Relaxed crystal structures

K2NbBr4F2 (C2/m), relaxed in r2SCAN+rVV10:
{"group": "C2/m", "cell": {"a": 8.879, "b": 10.281, "c": 6.705, "beta": 127.91}, "sites": [["K", "4g", 0, 0.212, 0], ["Nb", "2c", 0, 0, 0.5], ["Br", "4h", 0, 0.2541, 0.5], ["Br", "4i", 0.2877, 0, 0.9798], ["F", "4i", 0.1589, 0, 0.3979]]}

K2AgF4 (P21/c), relaxed in r2SCAN+rVV10:
{"group": "P2_1/c", "cell": {"a": 6.952, "b": 6.53, "c": 5.918, "beta": 115.33}, "sites": [["Ag", "2a", 0, 0, 0], ["K", "4e", 0.7201, 0.9712, 0.3634], ["F", "4e", 0.3296, 0.0714, 0.1696], ["F", "4e", 0.9493, 0.2319, 0.213]]}

KTiF4 (Cmcm), relaxed in r2SCAN+rVV10:
{"group": "Cmcm", "cell": {"a": 4.043, "b": 11.713, "c": 7.797}, "sites": [["Ti", "4a", 0, 0, 0], ["K", "4c", 0, 0.2754, 0.25], ["F", "4b", 0.5, 0, 0], ["F", "4c", 0, 0.0443, 0.25], ["F", "8f", 0, 0.157, 0.9453]]}

KVOF3 (Cmc21), relaxed in r2SCAN+rVV10:
{"group": "Cmc2_1", "cell": {"a": 3.907, "b": 11.925, "c": 7.619}, "sites": [["V", "4a", 0, 0.0101, 0.9945], ["K", "4a", 0, 0.2708, 0.2414], ["O", "4a", 0, 0.142, 0.9453], ["F", "4a", 0, 0.8506, 0.0474], ["F", "4a", 0, 0.4925, 0.0036], ["F", "4a", 0, 0.0406, 0.2488]]}

KV2O2F5 (I4/mmm), relaxed in r2SCAN+rVV10:
{"group": "I4/mmm", "cell": {"a": 3.891, "c": 15.976}, "sites": [["K", "2b", 0, 0, 0.5], ["V", "4e", 0, 0, 0.1405], ["O", "4e", 0, 0, 0.2381], ["F", "2a", 0, 0, 0], ["F", "8g", 0, 0.5, 0.1163]]}

KMo2N2F5 (I4/mmm), relaxed in r2SCAN+rVV10:
{"group": "I4/mmm", "cell": {"a": 4.058, "c": 16.29}, "sites": [["K", "2b", 0, 0, 0.5], ["Mo", "4e", 0, 0, 0.1465], ["N", "4e", 0, 0, 0.2463], ["F", "2a", 0, 0, 0], ["F", "8g", 0, 0.5, 0.1167]]}

KVOF3 (Cm), relaxed in r2SCAN+rVV10:
{"group": "Cm", "cell": {"a": 7.526, "b": 7.497, "c": 6.549, "beta": 106.7}, "sites": [["V", "4b", 0.0106, 0.25, 0.042], ["O", "4b", 0.0746, 0.2497, 0.2979], ["F", "4b", 0.9307, 0.2501, 0.7222], ["F", "4b", 0.2498, 0.314, -0.001], ["F", "2a", 0.0644, 0, -0.0009], ["F", "2a", 0.4354, 0, 0.9996], ["K", "2a", 0.1545, 0, 0.617], ["K", "2a", 0.6543, 0, 0.6167]]}

KVOF3 (Pc), relaxed in r2SCAN+rVV10:
{"group": "Pc", "cell": {"a": 6.143, "b": 5.237, "c": 5.241, "beta": 93.38}, "sites": [["V", "2a", 0.043, 0.2567, 0.006], ["O", "2a", 0.2959, 0.3326, 0.0571], ["F", "2a", 0.7281, 0.1872, 0.9723], ["F", "2a", 0.9495, 0.4389, 0.3107], ["F", "2a", 0.0644, 0.0736, 0.684], ["K", "2a", 0.5723, 0.7333, 0.9918]]}

KVOF3 (Amm2), relaxed in r2SCAN+rVV10:
{"group": "Amm2", "cell": {"a": 7.628, "b": 3.906, "c": 11.957}, "sites": [["V", "4c", 0.2543, 0, 0.017], ["O", "4c", 0.3007, 0, 0.1489], ["F", "4c", 0.2035, 0, 0.8573], ["F", "4c", 0.2468, 0, 0.4989], ["F", "2a", 0, 0, 0.0399], ["F", "2b", 0.5, 0, 0.9659], ["K", "2a", 0, 0, 0.2898], ["K", "2b", 0.5, 0, 0.7443]]}

KVOF3 (Aea2), relaxed in r2SCAN+rVV10:
{"group": "Aea2", "cell": {"a": 5.332, "b": 5.332, "c": 13.609}, "sites": [["V", "4a", 0, 0, 0.0215], ["O", "4a", 0, 0, 0.1386], ["F", "4a", 0, 0, 0.8707], ["K", "4a", 0, 0, 0.3317], ["F", "8b", 0.1915, 0.3085, -0.0003]]}

K2AgF4 (P21/c), relaxed in r2SCAN+rVV10:
{"group": "P2_1/c", "cell": {"a": 3.718, "b": 10.003, "c": 6.347, "beta": 91.2}, "sites": [["Ag", "2a", 0, 0, 0], ["K", "4e", 0.5156, 0.1816, 0.4182], ["F", "4e", 0.013, 0.1919, 0.1288], ["F", "4e", 0.4113, 0.9458, 0.2191]]}
